Relaxed structures from a DFT study of the gas-phase reaction HfCl4 + SiH3OH → Hf(OSiH3)Cl3 + HCl; second reactant: a molecular model of a lone silanol, in its smallest model, surface modeled: silica

They can include metastable forms and fragments. Learned potentials proposed many of the starting structures.

A free molecule (3 Cl, 3 H, 1 Hf, 1 O and 1 Si atoms, singlet), relaxed in ωB97X-D3(BJ):
9
pbc="F F F"
Hf 0.32 0.511 1.59
Cl -0.644 2.613 1.897
Cl -0.603 -1.032 3.075
Cl 2.632 0.631 1.877
O -0.04 -0.065 -0.182
Si -0.349 -0.558 -1.729
H -0.337 -2.04 -1.77
H 0.701 -0.014 -2.623
H -1.68 -0.047 -2.136

The reactants' complex (4 Cl, 4 H, 1 Hf, 1 O and 1 Si atoms, singlet), relaxed in ωB97X-D3(BJ):
11
pbc="F F F"
Hf -0.144 0.269 1.682
Cl -1.1 2.013 0.418
Cl -1.245 -1.788 2.098
Cl -0.433 1.191 3.803
Cl 2.187 0.212 1.557
O -0.101 -0.717 -0.397
H -0.402 -1.634 -0.371
Si 0.235 -0.009 -1.906
H 1.228 1.047 -1.646
H -1.014 0.514 -2.494
H 0.788 -1.099 -2.744
